Relaxed structures from a DFT study of one W atom on free-standing graphene with a single C vacancy

They can include metastable forms and reference structures, such as a clean host or a free molecule. Learned potentials proposed many of the starting structures, and made any amorphous part.

A slab (C71W), relaxed in r2SCAN+rVV10:
72
Lattice="14.7285 0 0 -7.3642 12.7552 0 0 0 14" pbc="T T F"
C 7.36 0.001 6.045
C 7.361 4.251 6.04
C 9.815 5.668 6.045
C 3.68 6.376 6.048
C 11.042 6.376 6.041
C -1.23 7.794 6.023
C 1.224 7.794 6.022
C -2.457 8.501 6.049
C -0.003 8.503 6.016
C 2.45 8.501 6.045
C -0.003 9.92 6.021
C 1.222 10.629 6.044
C 9.806 0.001 6.134
C 7.361 1.417 6.051
C 9.814 1.418 6.135
C 6.133 2.126 6.075
C 8.588 2.126 6.064
C 6.134 3.543 6.06
C 8.588 3.543 6.051
C 11.041 3.543 6.137
C 4.907 4.25 6.076
C 9.815 4.25 6.062
C 12.264 4.259 6.14
C -2.46 5.671 6.061
C -0.003 5.67 6.093
C 2.453 5.671 6.07
C 4.907 5.668 6.053
C 7.361 5.667 6.052
C -1.232 6.378 6.05
C 1.225 6.378 6.053
C 6.134 6.376 6.066
C 8.587 6.377 6.063
C -3.684 7.791 6.061
C 3.677 7.791 6.059
C 6.134 7.792 6.137
C 8.588 7.792 6.138
C 4.902 8.494 6.135
C 9.819 8.494 6.14
C -2.456 9.919 6.091
C 2.45 9.919 6.08
C -1.229 10.629 6.051
C -1.228 12.046 6.067
C 1.221 12.046 6.057
C 4.916 0.001 6.152
C 4.908 1.418 6.154
C 3.679 2.125 6.245
C 11.043 2.125 6.224
C 3.681 3.543 6.155
C -0.003 4.262 6.221
C 2.457 4.259 6.154
C 7.361 8.502 6.225
C -3.676 10.623 6.219
C 3.669 10.623 6.203
C -1.24 3.561 6.272
C 1.233 3.561 6.281
C -4.902 9.903 6.271
C 4.895 9.903 6.259
C -3.665 12.044 6.279
C 3.658 12.045 6.259
C 12.258 1.423 6.449
C 2.463 1.423 6.468
C -1.25 2.169 6.52
C 1.242 2.169 6.531
C 7.361 9.906 6.45
C -6.112 10.59 6.521
C 6.104 10.591 6.511
C -4.866 12.748 6.53
C 4.858 12.748 6.511
C 6.004 11.971 6.84
C -0.005 1.565 6.853
C -6.013 11.97 6.853
W 7.354 12.751 7.984
